Relaxed structures from a DFT study of CCCHCCHO adsorbed on Cu(111)

They can include metastable forms and reference structures, such as a clean host or a free molecule. Learned potentials proposed many of the starting structures, and made any amorphous part.

A slab (C5Cu64H2O), relaxed in rev-vdW-DF2 with the first 32 atoms held:
72
Lattice="10.2041 0 0 -5.102 8.837 0 0 0 22.5" pbc="T T F"
Cu 1.276 0.736 6
Cu 3.826 0.736 6
Cu 6.378 0.736 6
Cu 8.929 0.736 6
Cu 0 2.946 6
Cu 2.551 2.946 6
Cu 5.102 2.946 6
Cu 7.653 2.946 6
Cu -1.276 5.155 6
Cu 1.275 5.155 6
Cu 3.826 5.155 6
Cu 6.378 5.155 6
Cu -2.551 7.364 6
Cu 0 7.364 6
Cu 2.551 7.364 6
Cu 5.102 7.364 6
Cu 0 0 8.083
Cu 2.551 0 8.083
Cu 5.102 0 8.083
Cu 7.653 0 8.083
Cu -1.276 2.209 8.083
Cu 1.275 2.209 8.083
Cu 3.826 2.209 8.083
Cu 6.378 2.209 8.083
Cu -2.551 4.418 8.083
Cu 0 4.418 8.083
Cu 2.551 4.418 8.083
Cu 5.102 4.418 8.083
Cu -3.827 6.628 8.083
Cu -1.276 6.628 8.083
Cu 1.276 6.628 8.083
Cu 3.826 6.628 8.083
Cu 2.525 1.491 10.141
Cu 5.083 1.49 10.143
Cu -1.305 3.693 10.144
Cu 3.801 3.694 10.148
Cu -2.582 5.921 10.124
Cu -0.018 5.92 10.128
Cu 2.532 5.903 10.126
Cu 5.074 5.901 10.127
Cu -0.047 1.49 10.184
Cu 7.647 1.489 10.183
Cu 1.214 3.68 10.181
Cu 6.389 3.676 10.184
Cu -3.83 8.11 10.174
Cu -1.301 8.117 10.162
Cu 1.227 8.113 10.177
Cu 3.798 8.133 10.157
Cu -1.309 5.172 12.075
Cu 1.261 0.773 12.186
Cu 3.796 0.83 12.194
Cu 6.33 0.772 12.183
Cu 2.505 2.978 12.217
Cu 5.085 2.979 12.217
Cu 1.278 5.18 12.162
Cu 3.795 5.17 12.208
Cu 6.313 5.177 12.165
Cu 2.499 7.348 12.183
Cu 5.088 7.347 12.183
Cu 8.901 0.656 12.281
Cu -0.066 2.975 12.34
Cu -2.593 7.435 12.325
Cu -0.028 7.444 12.329
Cu 7.657 2.966 12.355
C -1.315 6.575 13.594
C -1.301 3.078 14.07
O 8.898 0.698 14.315
C -1.299 5.492 14.274
C 8.915 1.85 14.814
C -1.287 4.25 14.862
H 8.941 1.911 15.924
H -1.267 4.176 15.958

A slab (C5Cu64H2O), relaxed in rev-vdW-DF2 with the first 32 atoms held:
72
Lattice="10.2041 0 0 -5.102 8.837 0 0 0 22.5" pbc="T T F"
Cu 1.276 0.736 6
Cu 3.826 0.736 6
Cu 6.378 0.736 6
Cu 8.929 0.736 6
Cu 0 2.946 6
Cu 2.551 2.946 6
Cu 5.102 2.946 6
Cu 7.653 2.946 6
Cu -1.276 5.155 6
Cu 1.275 5.155 6
Cu 3.826 5.155 6
Cu 6.378 5.155 6
Cu -2.551 7.364 6
Cu 0 7.364 6
Cu 2.551 7.364 6
Cu 5.102 7.364 6
Cu 0 0 8.083
Cu 2.551 0 8.083
Cu 5.102 0 8.083
Cu 7.653 0 8.083
Cu -1.276 2.209 8.083
Cu 1.275 2.209 8.083
Cu 3.826 2.209 8.083
Cu 6.378 2.209 8.083
Cu -2.551 4.418 8.083
Cu 0 4.418 8.083
Cu 2.551 4.418 8.083
Cu 5.102 4.418 8.083
Cu -3.827 6.628 8.083
Cu -1.276 6.628 8.083
Cu 1.276 6.628 8.083
Cu 3.826 6.628 8.083
Cu 2.525 1.485 10.142
Cu 5.08 1.474 10.128
Cu -1.318 3.686 10.139
Cu 1.246 3.697 10.146
Cu 3.802 3.698 10.145
Cu 6.354 3.685 10.14
Cu -2.582 5.906 10.141
Cu -0.027 5.907 10.142
Cu 2.526 5.917 10.138
Cu 5.067 5.919 10.138
Cu 1.258 8.118 10.138
Cu -0.048 1.476 10.178
Cu 7.638 1.489 10.191
Cu -3.86 8.103 10.165
Cu -1.326 8.104 10.173
Cu 3.829 8.131 10.257
Cu 6.293 5.102 12.125
Cu 6.319 0.733 12.189
Cu 1.263 0.794 12.181
Cu 3.791 0.754 12.204
Cu 5.031 2.918 12.175
Cu -0.014 2.991 12.186
Cu 2.515 2.97 12.213
Cu -1.262 5.174 12.161
Cu 1.248 5.183 12.213
Cu 3.753 5.164 12.182
Cu -0.029 7.383 12.203
Cu 2.505 7.373 12.22
Cu 7.605 2.985 12.254
Cu -2.57 7.414 12.29
Cu 8.9 0.76 12.381
Cu 5.081 7.376 12.379
C 6.338 6.512 13.627
C 7.804 3.282 14.169
C 6.805 5.497 14.25
O 8.859 1.143 14.407
C 8.398 2.203 14.904
C 7.391 4.407 14.887
H 8.45 2.289 16.011
H 7.535 4.462 15.976

A slab (C5Cu64H2O), relaxed in rev-vdW-DF2 with the first 32 atoms held:
72
Lattice="10.2041 0 0 -5.102 8.837 0 0 0 22.5" pbc="T T F"
Cu 1.276 0.736 6
Cu 3.826 0.736 6
Cu 6.378 0.736 6
Cu 8.929 0.736 6
Cu 0 2.946 6
Cu 2.551 2.946 6
Cu 5.102 2.946 6
Cu 7.653 2.946 6
Cu -1.276 5.155 6
Cu 1.275 5.155 6
Cu 3.826 5.155 6
Cu 6.378 5.155 6
Cu -2.551 7.364 6
Cu 0 7.364 6
Cu 2.551 7.364 6
Cu 5.102 7.364 6
Cu 0 0 8.083
Cu 2.551 0 8.083
Cu 5.102 0 8.083
Cu 7.653 0 8.083
Cu -1.276 2.209 8.083
Cu 1.275 2.209 8.083
Cu 3.826 2.209 8.083
Cu 6.378 2.209 8.083
Cu -2.551 4.418 8.083
Cu 0 4.418 8.083
Cu 2.551 4.418 8.083
Cu 5.102 4.418 8.083
Cu -3.827 6.628 8.083
Cu -1.276 6.628 8.083
Cu 1.276 6.628 8.083
Cu 3.826 6.628 8.083
Cu -0.03 1.488 10.136
Cu 2.53 1.474 10.133
Cu 5.09 1.492 10.134
Cu 7.64 1.494 10.133
Cu 1.246 3.691 10.139
Cu -0.036 5.919 10.133
Cu -1.295 8.109 10.135
Cu -1.304 3.723 10.168
Cu 3.796 3.705 10.164
Cu 6.347 3.728 10.181
Cu -2.594 5.9 10.172
Cu 2.528 5.908 10.154
Cu 5.058 5.907 10.187
Cu -3.852 8.097 10.176
Cu 1.242 8.115 10.164
Cu 3.84 8.105 10.173
Cu 1.223 0.771 12.189
Cu 3.819 0.785 12.178
Cu 6.381 0.786 12.197
Cu 8.909 0.752 12.217
Cu 2.482 2.911 12.187
Cu 5.067 2.934 12.194
Cu -0.05 2.951 12.209
Cu 7.616 2.976 12.203
Cu 1.21 5.139 12.154
Cu 3.686 5.109 12.248
Cu 2.552 7.412 12.171
Cu -2.566 7.452 12.173
Cu -1.288 5.157 12.254
Cu 6.246 5.162 12.313
Cu 0.072 7.428 12.277
Cu 5.103 7.356 12.378
C -1.152 6.8 13.585
C 5.636 6.216 14.077
O 3.461 5.259 14.28
C -2.214 6.698 14.279
C 4.475 5.784 14.801
C -3.425 6.412 14.873
H 4.465 5.913 15.905
H -3.466 6.262 15.962

A slab (C5Cu64H2O), relaxed in rev-vdW-DF2 with the first 32 atoms held:
72
Lattice="10.2041 0 0 -5.102 8.837 0 0 0 22.5" pbc="T T F"
Cu 1.276 0.736 6
Cu 3.826 0.736 6
Cu 6.378 0.736 6
Cu 8.929 0.736 6
Cu 0 2.946 6
Cu 2.551 2.946 6
Cu 5.102 2.946 6
Cu 7.653 2.946 6
Cu -1.276 5.155 6
Cu 1.275 5.155 6
Cu 3.826 5.155 6
Cu 6.378 5.155 6
Cu -2.551 7.364 6
Cu 0 7.364 6
Cu 2.551 7.364 6
Cu 5.102 7.364 6
Cu 0 0 8.083
Cu 2.551 0 8.083
Cu 5.102 0 8.083
Cu 7.653 0 8.083
Cu -1.276 2.209 8.083
Cu 1.275 2.209 8.083
Cu 3.826 2.209 8.083
Cu 6.378 2.209 8.083
Cu -2.551 4.418 8.083
Cu 0 4.418 8.083
Cu 2.551 4.418 8.083
Cu 5.102 4.418 8.083
Cu -3.827 6.628 8.083
Cu -1.276 6.628 8.083
Cu 1.276 6.628 8.083
Cu 3.826 6.628 8.083
Cu -0.024 1.48 10.138
Cu 2.516 1.482 10.138
Cu 5.077 1.487 10.145
Cu 7.641 1.492 10.128
Cu 1.249 3.698 10.142
Cu 3.799 3.701 10.146
Cu 6.355 3.699 10.142
Cu -0.028 5.911 10.141
Cu 2.527 5.927 10.139
Cu -1.317 8.117 10.138
Cu 1.261 8.121 10.139
Cu -1.304 3.725 10.173
Cu -2.57 5.919 10.166
Cu 5.076 5.932 10.179
Cu 3.806 8.107 10.191
Cu -3.851 8.084 10.257
Cu 0.004 7.465 12.124
Cu 1.246 0.774 12.22
Cu 3.782 0.797 12.182
Cu 6.366 0.813 12.176
Cu 8.903 0.79 12.188
Cu -0.03 2.963 12.204
Cu 2.513 2.957 12.213
Cu 5.063 2.966 12.213
Cu 7.62 2.969 12.205
Cu 1.266 5.135 12.161
Cu 3.781 5.146 12.187
Cu 6.321 5.138 12.181
Cu -1.328 5.148 12.291
Cu 2.494 7.388 12.254
Cu -2.571 7.378 12.38
Cu 5.068 7.379 12.381
C -1.191 6.721 13.628
C 2.336 7.085 14.172
C -0.08 6.833 14.252
O 4.716 7.242 14.407
C 1.156 6.88 14.89
C 3.568 7.117 14.906
H 1.181 6.734 15.98
H 3.519 7.04 16.014

A slab (C5Cu64H2O), relaxed in rev-vdW-DF2 with the first 32 atoms held:
72
Lattice="10.2041 0 0 -5.102 8.837 0 0 0 22.5" pbc="T T F"
Cu 1.276 0.736 6
Cu 3.826 0.736 6
Cu 6.378 0.736 6
Cu 8.929 0.736 6
Cu 0 2.946 6
Cu 2.551 2.946 6
Cu 5.102 2.946 6
Cu 7.653 2.946 6
Cu -1.276 5.155 6
Cu 1.275 5.155 6
Cu 3.826 5.155 6
Cu 6.378 5.155 6
Cu -2.551 7.364 6
Cu 0 7.364 6
Cu 2.551 7.364 6
Cu 5.102 7.364 6
Cu 0 0 8.083
Cu 2.551 0 8.083
Cu 5.102 0 8.083
Cu 7.653 0 8.083
Cu -1.276 2.209 8.083
Cu 1.275 2.209 8.083
Cu 3.826 2.209 8.083
Cu 6.378 2.209 8.083
Cu -2.551 4.418 8.083
Cu 0 4.418 8.083
Cu 2.551 4.418 8.083
Cu 5.102 4.418 8.083
Cu -3.827 6.628 8.083
Cu -1.276 6.628 8.083
Cu 1.276 6.628 8.083
Cu 3.826 6.628 8.083
Cu -0.026 1.489 10.135
Cu 2.522 1.49 10.138
Cu -1.3 3.696 10.143
Cu 1.248 3.696 10.135
Cu 2.544 5.899 10.139
Cu 1.236 8.123 10.121
Cu 3.816 8.102 10.139
Cu 5.079 1.482 10.165
Cu 7.601 1.468 10.158
Cu 3.799 3.729 10.183
Cu 6.352 3.709 10.17
Cu -2.587 5.899 10.17
Cu -0.022 5.938 10.158
Cu 5.093 5.897 10.202
Cu -3.881 8.1 10.183
Cu -1.295 8.115 10.165
Cu 2.516 7.384 12.083
Cu 1.228 0.749 12.212
Cu 3.735 0.789 12.21
Cu 8.924 0.775 12.163
Cu 7.651 2.924 12.183
Cu -0.02 2.957 12.211
Cu 2.516 2.979 12.213
Cu 5.059 2.955 12.191
Cu 1.239 5.139 12.162
Cu -1.259 5.166 12.183
Cu -2.581 7.396 12.191
Cu 6.309 0.781 12.329
Cu 6.438 5.119 12.285
Cu -0.074 7.4 12.328
Cu 3.816 5.199 12.351
Cu 5.058 7.35 12.351
C 1.31 8.079 13.605
C 4.339 6.328 14.073
O 6.401 5.138 14.322
C 2.247 7.537 14.286
C 5.402 5.714 14.819
C 3.325 6.915 14.868
H 5.347 5.744 15.928
H 3.393 6.877 15.965
